Relaxed structures from a DFT study of Sb on Ga's site in free-standing monolayer GaTe

They can include metastable forms and reference structures, such as a clean host or a free molecule. Learned potentials proposed many of the starting structures, and made any amorphous part.

A slab (Ga71SbTe72, charge +2), relaxed in HSE06:
144
Lattice="24.5458 0 0 -12.2729 21.2573 0 0 0 21" pbc="T T F"
Te 4.122 2.38 7.987
Te 8.196 2.365 8.034
Te 12.272 2.363 8.037
Te 16.349 2.365 8.033
Te 20.424 2.379 7.989
Te -0.001 2.466 8.01
Te -2.054 5.932 8.017
Te 2.053 5.933 8.017
Te 6.146 5.916 8.034
Te 10.231 5.907 8.037
Te 14.314 5.907 8.036
Te 18.399 5.916 8.034
Te 8.182 9.447 8.037
Te 12.272 9.443 8.036
Te 16.363 9.447 8.037
Te -4.094 9.455 8.038
Te 0 9.457 8.034
Te 4.093 9.455 8.038
Te -6.132 12.984 8.038
Te -2.044 12.991 8.038
Te 2.044 12.991 8.038
Te 6.132 12.985 8.037
Te 10.223 12.976 8.032
Te 14.323 12.977 8.033
Te -8.163 16.513 8.017
Te -4.084 16.529 8.034
Te 0 16.532 8.038
Te 4.083 16.529 8.033
Te 8.163 16.514 8.018
Te 12.272 16.498 7.989
Te -10.138 20.024 8.01
Te 10.137 20.024 8.008
Te -6.108 20.069 8.017
Te -2.038 20.075 8.038
Te 2.038 20.075 8.037
Te 6.11 20.07 8.018
Ga 0 0 8.801
Ga 4.169 0.043 9.247
Ga 2.121 3.589 9.247
Ga 8.207 0.008 9.29
Ga 12.273 0.007 9.298
Ga 16.339 0.008 9.289
Ga 20.379 0.043 9.251
Ga 6.171 3.563 9.282
Ga 10.24 3.553 9.297
Ga 14.305 3.553 9.296
Ga 18.374 3.563 9.281
Ga 22.424 3.589 9.25
Ga -0.001 7.105 9.281
Ga 4.11 7.103 9.29
Ga 8.197 7.092 9.297
Ga 12.272 7.086 9.298
Ga 16.348 7.092 9.296
Ga 20.435 7.103 9.29
Ga -2.049 10.634 9.296
Ga 2.048 10.635 9.296
Ga 6.142 10.625 9.298
Ga 10.229 10.612 9.296
Ga 14.316 10.612 9.296
Ga 18.403 10.625 9.298
Ga 8.177 14.146 9.289
Ga 12.273 14.131 9.281
Ga 16.369 14.146 9.29
Ga -4.087 14.166 9.296
Ga 0 14.171 9.297
Ga 4.087 14.167 9.295
Ga 10.227 17.628 9.251
Ga 14.32 17.625 9.25
Ga -6.12 17.704 9.281
Ga -2.039 17.714 9.295
Ga 2.039 17.713 9.295
Ga 6.12 17.705 9.281
Sb -0.001 -0.001 11.617
Ga 8.207 0.012 11.745
Ga 16.337 0.013 11.744
Ga 4.199 0.06 11.696
Ga 20.348 0.058 11.7
Ga 2.151 3.607 11.696
Ga 6.175 3.565 11.739
Ga 18.37 3.565 11.738
Ga 22.395 3.607 11.699
Ga -0.001 7.104 11.733
Ga 4.114 7.101 11.745
Ga 20.431 7.101 11.745
Ga -2.049 10.633 11.749
Ga 2.048 10.633 11.749
Ga 14.316 10.612 11.75
Ga 8.18 14.142 11.744
Ga 12.272 14.126 11.738
Ga 16.365 14.143 11.745
Ga -4.089 14.166 11.749
Ga 4.088 14.167 11.748
Ga 10.224 17.592 11.7
Ga 14.321 17.591 11.699
Ga -6.121 17.705 11.732
Ga -2.04 17.714 11.748
Ga 2.04 17.714 11.748
Ga 6.12 17.705 11.732
Ga 12.272 0.007 11.752
Ga 10.24 3.553 11.751
Ga 14.305 3.553 11.75
Ga 8.197 7.092 11.751
Ga 12.272 7.086 11.752
Ga 16.348 7.092 11.75
Ga 6.143 10.625 11.752
Ga 10.229 10.612 11.75
Ga 18.402 10.624 11.752
Ga 0 14.171 11.75
Te 0.001 2.434 12.944
Te -10.165 20.041 12.944
Te 10.166 20.041 12.948
Te 4.107 2.371 13.004
Te 8.188 2.365 13.006
Te 12.273 2.363 13.013
Te 16.357 2.366 13.006
Te 20.437 2.372 13.005
Te -2.042 5.909 13
Te 2.041 5.908 12.999
Te 6.142 5.908 13.006
Te 10.229 5.906 13.013
Te 14.316 5.906 13.013
Te 18.402 5.908 13.005
Te -4.091 9.448 13.009
Te 0 9.445 13.003
Te 4.09 9.448 13.009
Te 8.183 9.447 13.013
Te 12.273 9.445 13.013
Te 16.362 9.447 13.013
Te -6.136 12.99 13.009
Te -2.046 12.99 13.009
Te 2.045 12.991 13.008
Te 6.135 12.991 13.009
Te 10.227 12.983 13.006
Te 14.318 12.983 13.005
Te -8.177 16.534 13
Te -4.093 16.535 13.003
Te 0 16.533 13.008
Te 4.093 16.535 13.004
Te 8.176 16.533 12.999
Te 12.273 16.513 13.004
Te -6.135 20.071 12.999
Te -2.045 20.075 13.009
Te 2.045 20.075 13.009
Te 6.134 20.071 12.999

A slab (Ga71SbTe72, charge +1, net moment 1 μB), relaxed in HSE06:
144
Lattice="24.5458 0 0 -12.2729 21.2573 0 0 0 21" pbc="T T F"
Te 0 2.408 7.988
Te 4.098 2.368 7.977
Te 8.186 2.365 7.968
Te 12.274 2.363 7.966
Te 16.361 2.364 7.972
Te 20.448 2.366 7.983
Te -2.049 5.915 7.977
Te 2.049 5.916 7.976
Te 6.14 5.907 7.969
Te 10.229 5.906 7.964
Te 14.318 5.905 7.965
Te 18.406 5.906 7.971
Te 8.182 9.447 7.965
Te 12.273 9.445 7.964
Te 16.364 9.446 7.966
Te -4.091 9.451 7.966
Te 0 9.45 7.973
Te 4.091 9.452 7.965
Te -6.132 12.987 7.963
Te -2.044 12.99 7.97
Te 2.045 12.991 7.971
Te 6.132 12.988 7.965
Te 10.227 12.985 7.968
Te 14.318 12.985 7.967
Te -8.174 16.524 7.969
Te -4.087 16.531 7.97
Te 0.001 16.532 7.97
Te 4.088 16.532 7.973
Te 8.173 16.524 7.973
Te 12.272 16.523 7.975
Te -10.186 20.052 7.98
Te -6.125 20.074 7.97
Te -2.04 20.075 7.964
Te 2.042 20.075 7.967
Te 6.126 20.074 7.977
Te 10.186 20.052 7.985
Ga -12.271 21.254 9.061
Ga 4.129 0.012 9.222
Ga 8.2 0.006 9.221
Ga 12.273 0.003 9.221
Ga 16.346 0.005 9.226
Ga 20.418 0.012 9.23
Ga 10.234 3.549 9.222
Ga 14.313 3.548 9.224
Ga 2.074 3.569 9.228
Ga 6.156 3.554 9.228
Ga 18.391 3.554 9.233
Ga 22.472 3.569 9.231
Ga 0 7.097 9.229
Ga 4.105 7.099 9.224
Ga 8.19 7.088 9.222
Ga 12.273 7.085 9.221
Ga 16.356 7.088 9.223
Ga 20.441 7.098 9.226
Ga -2.048 10.631 9.226
Ga 2.048 10.632 9.226
Ga 6.139 10.627 9.221
Ga 10.229 10.62 9.221
Ga 14.317 10.62 9.221
Ga 18.407 10.626 9.221
Ga 12.273 14.149 9.226
Ga -4.09 14.167 9.223
Ga 0 14.172 9.226
Ga 4.09 14.167 9.226
Ga 8.178 14.153 9.223
Ga 16.368 14.153 9.22
Ga -6.127 17.709 9.222
Ga -2.041 17.715 9.224
Ga 2.042 17.716 9.226
Ga 6.127 17.709 9.228
Ga 10.219 17.675 9.224
Ga 14.327 17.675 9.22
Ga 4.181 0.023 11.672
Ga 8.216 0.007 11.674
Ga 12.273 0.004 11.674
Ga 16.329 0.007 11.679
Ga 20.365 0.021 11.68
Ga 14.311 3.55 11.677
Ga 2.11 3.612 11.678
Ga 6.161 3.557 11.682
Ga 10.236 3.55 11.675
Ga 18.385 3.557 11.687
Ga 22.437 3.611 11.681
Ga 0 7.105 11.681
Ga 4.115 7.114 11.677
Ga 8.192 7.089 11.675
Ga 12.273 7.085 11.674
Ga 16.354 7.089 11.676
Ga 20.431 7.114 11.679
Ga -2.049 10.634 11.679
Ga 2.049 10.634 11.679
Ga 6.14 10.627 11.674
Ga 10.23 10.617 11.674
Ga 14.316 10.618 11.674
Ga 18.405 10.627 11.673
Ga 8.171 14.137 11.676
Ga 12.273 14.142 11.681
Ga 16.375 14.137 11.673
Ga -4.089 14.166 11.676
Ga 0 14.172 11.678
Ga 4.088 14.166 11.679
Ga 10.201 17.623 11.674
Ga 14.343 17.623 11.67
Ga -6.121 17.705 11.674
Ga -2.04 17.715 11.676
Ga 2.039 17.715 11.679
Ga 6.12 17.704 11.68
Sb -0.002 0.005 11.844
Te 4.105 2.369 12.943
Te 8.193 2.364 12.934
Te 12.272 2.363 12.932
Te 16.353 2.365 12.938
Te 20.443 2.369 12.948
Te -2.062 5.945 12.943
Te 2.064 5.945 12.941
Te 6.145 5.913 12.935
Te 10.231 5.907 12.932
Te 14.315 5.907 12.933
Te 18.401 5.914 12.938
Te 8.183 9.447 12.931
Te 12.273 9.444 12.932
Te 16.363 9.448 12.931
Te -4.097 9.461 12.938
Te 0 9.457 12.936
Te 4.097 9.46 12.938
Te -6.13 12.981 12.935
Te -2.045 12.992 12.934
Te 2.044 12.992 12.935
Te 6.129 12.98 12.937
Te 10.225 12.979 12.934
Te 14.322 12.979 12.933
Te -8.158 16.501 12.935
Te -4.085 16.53 12.932
Te -0.001 16.532 12.935
Te 4.083 16.529 12.936
Te 8.158 16.499 12.94
Te 12.274 16.517 12.942
Te -6.097 20.071 12.936
Te -2.034 20.075 12.936
Te 2.032 20.075 12.938
Te 6.095 20.071 12.942
Te 0.002 2.618 13.037
Te 10.014 19.948 13.03
Te -10.017 19.953 13.022

A slab (Ga71SbTe72, charge +1, net moment 1 μB), relaxed in HSE06:
144
Lattice="24.5458 0 0 -12.2729 21.2573 0 0 0 21" pbc="T T F"
Te 0 2.442 7.915
Te 4.117 2.36 7.959
Te 8.194 2.365 7.962
Te 12.273 2.365 7.962
Te 16.352 2.365 7.963
Te 20.429 2.36 7.96
Te -2.057 5.92 7.958
Te 2.057 5.92 7.958
Te 6.148 5.913 7.968
Te 10.232 5.914 7.97
Te 14.314 5.914 7.97
Te 18.398 5.913 7.969
Te 0 9.449 7.968
Te -4.097 9.451 7.974
Te 4.097 9.452 7.974
Te 8.189 9.458 7.982
Te 12.273 9.458 7.985
Te 16.357 9.458 7.982
Te -6.139 12.992 7.984
Te -2.047 12.986 7.976
Te 2.047 12.986 7.976
Te 6.139 12.992 7.984
Te 10.234 13.001 8.001
Te 14.312 13.001 8.001
Te -8.186 16.535 8.012
Te -4.091 16.527 7.98
Te 0 16.526 7.972
Te 4.091 16.527 7.981
Te 8.186 16.536 8.013
Te 12.273 16.545 8.038
Te -10.184 20.056 7.996
Te -6.117 20.067 7.974
Te -2.038 20.069 7.958
Te 2.038 20.069 7.959
Te 6.118 20.067 7.976
Te 10.185 20.057 7.998
Ga 0.002 0.054 9.017
Ga 4.141 0.013 9.224
Ga 8.208 0.005 9.217
Ga 12.273 0.003 9.214
Ga 16.338 0.005 9.218
Ga 20.405 0.013 9.226
Ga 2.081 3.563 9.184
Ga 6.164 3.556 9.219
Ga 10.237 3.552 9.22
Ga 14.309 3.552 9.221
Ga 18.382 3.556 9.22
Ga 22.465 3.562 9.184
Ga 0 7.09 9.212
Ga 4.107 7.094 9.223
Ga 8.194 7.095 9.229
Ga 12.273 7.093 9.231
Ga 16.352 7.095 9.229
Ga 20.439 7.094 9.223
Ga -2.047 10.626 9.228
Ga 2.048 10.626 9.228
Ga 6.141 10.629 9.236
Ga 10.231 10.632 9.246
Ga 14.315 10.632 9.246
Ga 18.405 10.629 9.236
Ga -4.089 14.164 9.236
Ga 0 14.165 9.229
Ga 4.089 14.165 9.236
Ga -6.122 17.709 9.243
Ga -2.04 17.713 9.225
Ga 2.04 17.713 9.225
Ga 6.122 17.709 9.244
Ga 8.178 14.159 9.253
Ga 12.273 14.165 9.272
Ga 16.368 14.159 9.252
Ga -10.218 17.699 9.283
Ga 10.219 17.7 9.284
Ga 2.117 3.561 11.634
Ga 22.429 3.561 11.634
Ga 4.216 0.021 11.673
Ga 8.235 0.005 11.669
Ga 12.273 0.003 11.667
Ga 16.311 0.005 11.67
Ga 20.331 0.021 11.676
Ga 6.173 3.559 11.673
Ga 10.239 3.553 11.673
Ga 14.307 3.553 11.674
Ga 18.372 3.559 11.674
Ga 0 7.082 11.663
Ga 4.107 7.084 11.677
Ga 8.195 7.094 11.682
Ga 12.273 7.092 11.684
Ga 16.351 7.094 11.682
Ga 20.439 7.084 11.677
Ga -2.045 10.619 11.681
Ga 2.046 10.619 11.681
Ga 6.134 10.617 11.689
Ga 10.231 10.63 11.7
Ga 14.315 10.63 11.7
Ga 18.412 10.617 11.689
Ga -8.165 14.139 11.705
Ga 8.165 14.139 11.705
Ga -4.083 14.158 11.689
Ga 0 14.161 11.681
Ga 4.083 14.158 11.689
Ga 12.273 14.17 11.727
Ga -10.181 17.665 11.738
Ga -6.108 17.705 11.695
Ga -2.035 17.711 11.678
Ga 2.035 17.711 11.678
Ga 6.108 17.705 11.696
Ga 10.181 17.666 11.74
Sb 12.273 21.121 11.774
Te 0 2.423 12.918
Te 4.118 2.372 12.93
Te 8.199 2.363 12.93
Te 12.273 2.361 12.928
Te 16.347 2.363 12.931
Te 20.428 2.372 12.932
Te -2.043 5.888 12.921
Te 2.043 5.887 12.921
Te 6.148 5.907 12.936
Te 10.231 5.906 12.938
Te 14.314 5.906 12.938
Te 18.398 5.908 12.936
Te -4.085 9.433 12.94
Te 0 9.429 12.932
Te 4.085 9.433 12.94
Te 8.182 9.447 12.946
Te 16.364 9.447 12.946
Te -2.04 12.976 12.94
Te 2.04 12.976 12.94
Te -4.072 16.523 12.943
Te 0 16.524 12.935
Te 4.071 16.523 12.944
Te -6.065 20.076 12.945
Te -2.023 20.073 12.935
Te 2.023 20.073 12.935
Te 6.065 20.076 12.946
Te 12.273 9.446 12.952
Te -6.119 12.971 12.954
Te 6.119 12.97 12.954
Te 10.223 12.99 12.968
Te 14.323 12.99 12.968
Te -8.138 16.501 12.968
Te 8.138 16.5 12.969
Te 12.273 16.555 12.984
Te -9.944 19.994 13.08
Te 9.942 19.992 13.085

A slab (Ga71SbTe72), relaxed in HSE06:
144
Lattice="24.5458 0 0 -12.2729 21.2573 0 0 0 21" pbc="T T F"
Te 4.128 2.383 7.621
Te 0.006 2.488 7.561
Te -10.115 20.018 7.562
Te 8.219 2.369 7.682
Te 12.303 2.362 7.736
Te -2.063 5.907 7.726
Te 6.162 5.933 7.681
Te 10.251 5.918 7.72
Te 2.065 5.964 7.659
Te -4.1 9.443 7.749
Te -0.005 9.464 7.717
Te 4.106 9.483 7.709
Te 8.198 9.474 7.736
Te -2.046 12.99 7.737
Te 2.056 13.008 7.748
Te -8.189 16.517 7.727
Te -4.08 16.522 7.718
Te 0.02 16.534 7.749
Te -6.075 20.064 7.66
Te -2.008 20.071 7.71
Te 16.386 2.353 7.78
Te 14.333 5.903 7.755
Te 18.414 5.878 7.774
Te 16.362 9.447 7.764
Te 12.279 9.461 7.756
Te -6.145 12.986 7.75
Te 6.148 13.026 7.758
Te 10.231 13.014 7.78
Te 14.298 13.009 7.775
Te 4.124 16.553 7.806
Te 2.081 20.069 7.758
Te 20.451 2.271 7.885
Te 8.23 16.597 7.933
Te 12.192 16.575 7.886
Te 6.216 20.086 7.933
Te 10.281 20.107 7.872
Ga 0.227 0.131 8.745
Ga 4.139 0.006 8.844
Ga 2.075 3.582 8.844
Ga 8.217 0.006 8.936
Ga 6.166 3.56 8.907
Ga 0.003 7.093 8.944
Ga 4.114 7.113 8.935
Ga -6.129 17.713 8.945
Ga -2.032 3.544 8.969
Ga 14.337 3.541 9.012
Ga 10.25 3.551 8.963
Ga 8.201 7.101 8.963
Ga 12.286 7.093 8.996
Ga 16.371 7.081 9.016
Ga 20.45 7.084 9.007
Ga -2.049 10.629 8.987
Ga 2.05 10.635 8.974
Ga 10.235 10.646 9.012
Ga 14.318 10.638 9.016
Ga 18.407 10.627 9.009
Ga 6.147 10.652 8.985
Ga -4.092 14.168 8.988
Ga 0 14.171 8.995
Ga 4.098 14.179 9.027
Ga 16.36 14.168 9.008
Ga -10.22 17.725 8.97
Ga -2.038 17.715 8.975
Ga 2.056 17.717 9.028
Ga 0.025 21.254 8.985
Ga 16.367 0.005 9.062
Ga 18.41 3.531 9.065
Ga 8.188 14.172 9.062
Ga 12.263 14.178 9.065
Ga 6.133 17.712 9.146
Ga 10.234 17.812 9.27
Ga 8.27 21.214 9.269
Ga 4.135 0.033 11.295
Ga 2.096 3.565 11.294
Ga 8.188 0.01 11.388
Ga 10.238 3.55 11.416
Ga 22.474 3.544 11.423
Ga 6.163 3.558 11.359
Ga 0.002 7.083 11.396
Ga 4.102 7.086 11.387
Ga 8.193 7.091 11.415
Ga 12.28 7.09 11.448
Ga -2.051 10.622 11.44
Ga 2.04 10.618 11.426
Ga 6.122 10.612 11.437
Ga -4.099 14.169 11.44
Ga -0.014 14.163 11.447
Ga -6.138 17.718 11.397
Ga -2.057 17.715 11.427
Ga 14.306 17.691 11.425
Sb 12.088 21.151 11.362
Ga -0.022 21.254 11.437
Ga 14.325 3.543 11.465
Ga 18.408 3.521 11.515
Ga 16.369 7.081 11.47
Ga 20.447 7.077 11.46
Ga 10.231 10.635 11.465
Ga 14.317 10.635 11.47
Ga 18.406 10.627 11.461
Ga 8.137 14.122 11.506
Ga 4.075 14.156 11.481
Ga 12.253 14.182 11.516
Ga 16.352 14.17 11.462
Ga 2.024 17.709 11.482
Ga 4.026 21.243 11.506
Ga 6.102 17.694 11.596
Ga 10.121 17.814 11.756
Ga 8.215 21.115 11.756
Te 0.07 2.401 12.61
Te 4.103 2.369 12.578
Te 8.176 2.368 12.642
Te 2.055 5.88 12.617
Te 6.138 5.897 12.642
Te -10.16 20.118 12.611
Te -6.153 20.097 12.618
Te 12.259 2.361 12.688
Te -2.02 5.896 12.68
Te 10.224 5.903 12.679
Te 14.314 5.907 12.712
Te 18.413 5.906 12.734
Te -4.087 9.443 12.705
Te -0.001 9.427 12.673
Te 4.078 9.417 12.674
Te 8.174 9.436 12.688
Te 12.272 9.443 12.712
Te 16.364 9.448 12.716
Te 6.092 12.929 12.737
Te -6.139 12.996 12.706
Te -2.06 12.982 12.696
Te 2.018 12.963 12.701
Te 14.321 12.992 12.735
Te -4.109 16.543 12.674
Te -0.037 16.523 12.702
Te -8.177 16.56 12.681
Te -2.079 20.08 12.674
Te 1.97 20.069 12.737
Te 16.342 2.361 12.752
Te 20.485 2.373 12.758
Te 10.215 12.972 12.752
Te 8.108 16.412 12.818
Te 4.026 16.496 12.772
Te 12.297 16.554 12.759
Te 5.995 20.073 12.818
Te 9.716 19.781 13.439

A slab (Ga71SbTe72), relaxed in HSE06:
144
Lattice="24.5458 0 0 -12.2729 21.2573 0 0 0 21" pbc="T T F"
Te 4.13 2.385 7.62
Te 0.008 2.485 7.562
Te -10.116 20.02 7.569
Te 8.221 2.37 7.679
Te 12.306 2.364 7.734
Te -2.061 5.906 7.726
Te 6.165 5.935 7.68
Te 10.254 5.92 7.719
Te 2.068 5.963 7.661
Te -4.098 9.442 7.749
Te -0.002 9.463 7.716
Te 4.108 9.484 7.709
Te 8.201 9.477 7.736
Te -6.144 12.986 7.749
Te -2.045 12.99 7.735
Te 2.058 13.007 7.748
Te -8.189 16.519 7.729
Te -4.078 16.522 7.717
Te 0.021 16.534 7.747
Te -6.072 20.064 7.658
Te -2.005 20.072 7.707
Te 16.388 2.354 7.778
Te 14.335 5.905 7.754
Te 18.416 5.88 7.773
Te 16.363 9.449 7.764
Te 12.281 9.463 7.756
Te 6.15 13.026 7.759
Te 10.234 13.017 7.783
Te 14.299 13.012 7.777
Te 4.125 16.552 7.806
Te 2.083 20.069 7.755
Te 20.451 2.272 7.884
Te 8.23 16.597 7.933
Te 12.194 16.578 7.89
Te 6.215 20.085 7.931
Te 10.282 20.108 7.878
Ga 4.144 0.008 8.843
Ga 0.227 0.132 8.756
Ga 2.076 3.58 8.844
Ga 8.22 0.007 8.933
Ga 6.169 3.562 8.905
Ga 0.005 7.093 8.944
Ga 4.117 7.114 8.934
Ga -6.127 17.715 8.945
Ga 12.3 -0.002 8.982
Ga -2.029 3.542 8.966
Ga 14.339 3.542 9.01
Ga 10.252 3.553 8.961
Ga 8.204 7.103 8.962
Ga 12.289 7.095 8.995
Ga 16.373 7.083 9.015
Ga 20.452 7.083 9.007
Ga -6.136 10.628 9.008
Ga -2.047 10.629 8.986
Ga 2.052 10.635 8.974
Ga 10.238 10.648 9.013
Ga 14.319 10.641 9.017
Ga 6.149 10.652 8.985
Ga -4.09 14.169 8.986
Ga 0.001 14.171 8.994
Ga 4.099 14.179 9.028
Ga 16.362 14.17 9.008
Ga -10.217 17.728 8.975
Ga -2.036 17.716 8.972
Ga 2.057 17.717 9.026
Ga 16.367 0.005 9.06
Ga 18.411 3.533 9.064
Ga 8.189 14.173 9.064
Ga 12.265 14.182 9.069
Ga 6.134 17.712 9.146
Ga 10.232 17.812 9.271
Ga 8.266 21.215 9.268
Ga 4.149 0.038 11.293
Ga 2.098 3.561 11.295
Ga 8.194 0.01 11.385
Ga 22.476 3.539 11.421
Ga 6.167 3.562 11.358
Ga 10.24 3.551 11.413
Ga 0.005 7.082 11.396
Ga 4.106 7.086 11.386
Ga 8.197 7.094 11.414
Ga 12.283 7.091 11.447
Ga -2.049 10.622 11.438
Ga 2.042 10.617 11.426
Ga 6.124 10.612 11.438
Ga -4.097 14.17 11.438
Ga -0.013 14.163 11.446
Ga -6.134 17.719 11.396
Ga -2.055 17.716 11.425
Ga 14.312 17.695 11.43
Sb 12.094 21.141 11.377
Ga -0.019 21.255 11.434
Ga 14.327 3.544 11.463
Ga 18.409 3.522 11.515
Ga 16.371 7.083 11.469
Ga 20.451 7.074 11.46
Ga -6.136 10.626 11.46
Ga 10.234 10.638 11.466
Ga 14.319 10.638 11.471
Ga 8.139 14.123 11.509
Ga 4.076 14.156 11.482
Ga 12.256 14.188 11.52
Ga 16.356 14.17 11.462
Ga 2.025 17.709 11.48
Ga 4.026 21.244 11.504
Ga 6.101 17.695 11.596
Ga 10.117 17.814 11.758
Ga 8.21 21.118 11.754
Te 0.072 2.397 12.613
Te 4.109 2.372 12.579
Te 8.179 2.368 12.639
Te 2.058 5.879 12.615
Te 6.143 5.899 12.641
Te -10.14 20.123 12.614
Te -6.144 20.098 12.618
Te 12.261 2.362 12.685
Te -2.016 5.892 12.679
Te 10.227 5.904 12.678
Te 14.316 5.908 12.711
Te 18.414 5.907 12.733
Te -4.084 9.441 12.704
Te 0.001 9.426 12.673
Te 4.079 9.417 12.673
Te 8.177 9.438 12.688
Te 12.275 9.444 12.713
Te 16.367 9.45 12.715
Te 6.093 12.929 12.738
Te -6.135 12.996 12.705
Te -2.058 12.982 12.694
Te 2.019 12.963 12.701
Te 14.324 12.995 12.736
Te -4.106 16.543 12.672
Te -0.036 16.523 12.7
Te -8.171 16.56 12.683
Te -2.074 20.081 12.672
Te 1.971 20.07 12.736
Te 16.342 2.361 12.751
Te 20.485 2.373 12.758
Te 10.218 12.975 12.755
Te 8.105 16.413 12.822
Te 4.026 16.496 12.772
Te 12.298 16.561 12.762
Te 5.993 20.073 12.818
Te 9.709 19.783 13.438

A slab (Ga71SbTe72, charge -1, net moment 1 μB), relaxed in HSE06:
144
Lattice="24.5458 0 0 -12.2729 21.2573 0 0 0 21" pbc="T T F"
Te -10.078 20.006 7.631
Te 4.097 2.396 7.843
Te 0.016 2.491 7.773
Te -6.084 20.066 7.84
Te 8.202 2.368 7.854
Te 12.292 2.362 7.89
Te 16.381 2.355 7.917
Te -2.049 5.895 7.909
Te 2.057 5.934 7.874
Te 6.148 5.926 7.859
Te 10.24 5.914 7.88
Te 14.328 5.904 7.9
Te 18.417 5.888 7.912
Te -4.091 9.44 7.894
Te -0.001 9.448 7.892
Te 16.362 9.448 7.905
Te 4.097 9.467 7.876
Te 8.191 9.467 7.894
Te 12.275 9.458 7.903
Te -6.139 12.983 7.893
Te -2.044 12.986 7.892
Te 2.052 12.998 7.902
Te 6.142 13.008 7.91
Te 10.229 13.014 7.929
Te 14.304 13.007 7.917
Te -8.192 16.52 7.892
Te -4.082 16.524 7.876
Te 0.013 16.531 7.895
Te 4.111 16.545 7.941
Te -2.017 20.073 7.869
Te 2.066 20.071 7.901
Te 10.217 20.073 7.908
Te 20.469 2.319 7.999
Te 8.207 16.565 8.015
Te 12.223 16.579 8.028
Te 6.183 20.08 8.023
Ga 0.188 0.081 8.82
Ga -8.166 21.254 9.018
Ga 8.207 0.003 9.106
Ga 10.237 3.546 9.123
Ga 2.055 3.573 9.145
Ga 6.15 3.555 9.097
Ga 0.003 7.082 9.149
Ga 4.101 7.103 9.124
Ga 8.188 7.095 9.126
Ga 12.281 7.09 9.143
Ga -6.13 10.624 9.147
Ga -2.046 10.623 9.144
Ga 2.047 10.628 9.14
Ga 6.135 10.639 9.142
Ga -4.092 14.168 9.137
Ga 0 14.17 9.145
Ga -6.139 17.708 9.111
Ga -2.04 17.714 9.128
Ga -10.23 17.788 9.149
Ga 0.016 21.253 9.138
Ga 16.365 0.001 9.19
Ga -2.023 3.54 9.208
Ga 14.334 3.539 9.153
Ga 18.418 3.534 9.194
Ga -4.087 7.081 9.161
Ga 16.375 7.08 9.154
Ga 10.231 10.645 9.158
Ga 14.319 10.639 9.156
Ga -8.179 14.173 9.153
Ga 4.095 14.175 9.17
Ga 8.178 14.18 9.196
Ga 12.27 14.185 9.204
Ga 2.05 17.716 9.165
Ga 6.145 17.707 9.248
Ga 10.235 17.807 9.349
Ga 8.252 21.234 9.309
Sb 12.146 20.261 11.166
Ga 4.099 0.023 11.475
Ga 6.132 3.551 11.547
Ga 8.183 0.005 11.557
Ga 1.941 3.496 11.603
Ga 10.226 3.543 11.575
Ga 14.327 3.539 11.606
Ga 18.427 3.524 11.644
Ga -4.073 7.072 11.612
Ga 0 7.066 11.603
Ga 4.074 7.079 11.574
Ga 8.18 7.085 11.578
Ga 12.276 7.086 11.595
Ga 16.376 7.078 11.607
Ga -6.126 10.619 11.599
Ga -2.047 10.62 11.597
Ga 2.04 10.618 11.593
Ga 6.117 10.611 11.593
Ga 10.228 10.636 11.611
Ga 14.32 10.633 11.609
Ga 8.143 14.14 11.645
Ga -8.172 14.156 11.605
Ga -4.095 14.169 11.59
Ga -0.009 14.166 11.597
Ga 4.079 14.162 11.623
Ga -10.191 17.734 11.609
Ga -6.139 17.707 11.564
Ga -2.051 17.714 11.58
Ga 2.027 17.711 11.618
Ga 4.047 21.246 11.638
Ga -0.016 21.253 11.59
Ga -1.94 3.483 11.665
Ga 12.267 14.185 11.653
Ga 6.116 17.698 11.701
Ga 10.129 17.766 11.823
Ga 8.211 21.184 11.785
Te 4.092 2.359 12.758
Te 8.173 2.365 12.81
Te 12.263 2.362 12.835
Te 2.059 5.893 12.823
Te 6.135 5.901 12.815
Te 10.224 5.902 12.831
Te 14.317 5.905 12.85
Te -0.002 9.441 12.842
Te 4.082 9.429 12.841
Te 8.176 9.44 12.839
Te 16.368 9.445 12.849
Te -2.054 12.986 12.843
Te -4.094 16.539 12.827
Te -0.026 16.527 12.849
Te -10.138 20.106 12.835
Te -6.154 20.09 12.773
Te -2.067 20.077 12.83
Te 0.023 2.295 12.859
Te 16.351 2.362 12.879
Te 20.476 2.372 12.885
Te -2.042 5.9 12.854
Te 18.414 5.907 12.866
Te -4.089 9.443 12.853
Te 12.274 9.442 12.852
Te 6.101 12.94 12.876
Te -6.126 12.976 12.85
Te 2.026 12.975 12.851
Te 10.219 12.98 12.886
Te 14.328 12.985 12.873
Te -8.14 16.505 12.851
Te 4.039 16.511 12.895
Te 12.301 16.558 12.875
Te 1.992 20.071 12.874
Te 6.045 20.077 12.918
Te 8.091 16.424 12.968
Te 9.859 19.893 13.369
